Ac2SeH4 (R-3m)

This crystal was derived from Ac2SH4 (R-3m; itself a constructed crystal) by replacing S by Se.

The geometry is from HSE06 (VASP, 520 eV cutoff) under symmetry constraints. Single-point runs followed with mBJ (VASP). Values from r2SCAN (VASP) and the machine-learned potential SevenNet-0 follow a separate relaxation.

Computing times, on virtual CPUs of a shared Intel Xeon server
Method | k-points | One run
HSE06 (VASP) | 3×3×3 | 4.5 min on 1 CPU
r2SCAN (VASP) | 8×8×8 | 4.3 min on 1 CPU
mBJ (VASP) | 8×8×8 | 2.5 min on 1 CPU
TM (VASP) | 8×8×8 | 7.7 min on 4 CPUs
DSH (VASP) | 4×4×4 | 3.6 min on 6 CPUs
SevenNet-0 | n/a | under 1 s on 1 CPU
One run is the wall time to compute the 7-atom cell from scratch, at fixed geometry with those k-points, plus any analysis of its bands, orbitals and charges, which differs between methods. One run of DSH (VASP) leaves out the run for its permittivity. Semilocal runs correct the energies, forces and stresses of HSE06 (VASP) for a coarse k-mesh, and a single run's time leaves them out.

Spin-orbit coupling is left out of the properties listed below, though the crystal holds Ac. The HSE06 k-mesh is coarse, which can put its gap about 0.1 eV off.

The crystal is trigonal (R-3m). Its primitive cell in POSCAR format:
Ac2SeH4
1.0
-2.1083 3.6517 0
2.1083 3.6517 0
2.1083 -1.2172 -7.8084
H Se Ac
4 1 2
Direct
0.7284 0.1358 0.5926
0.2716 0.8642 0.4074
0.1355 0.4323 0.7032
0.8645 0.5677 0.2968
0 0 0
0.5126 0.2437 0.2689
0.4874 0.7563 0.7311

Property | HSE06 | r2SCAN | SevenNet-0 | mBJ
Band gap (eV) | 3.58 | 3.18 | n/a | 3.83
Formation energy (eV/atom) | −1.119 | −1.159 | −1.030 | n/a
Volume per atom (Å³) | 17.18 | 17.39 | 17.78 | n/a
Bulk modulus (GPa) | 66 | 64 | 77 | n/a
Harmonic-mean electron mass (m_e) | n/a | n/a | n/a | 0.640
Harmonic-mean hole mass (m_e) | n/a | 0.43 | n/a | n/a
Shear modulus (GPa) | 41 | 40 | 23 | n/a
Debye temperature from elasticity (K) | 300 | 298 | 229 | n/a

In HSE06 the gap is direct; the valence edge is mainly H s and Ac f; the conduction edge is mainly Ac d and Ac f. PBEsol in the program VASP disagrees on the harmonic-mean electron mass, giving 0.480 m_e.

At 0 K, PBEsol in the program VASP finds no imaginary vibration at the zone centre.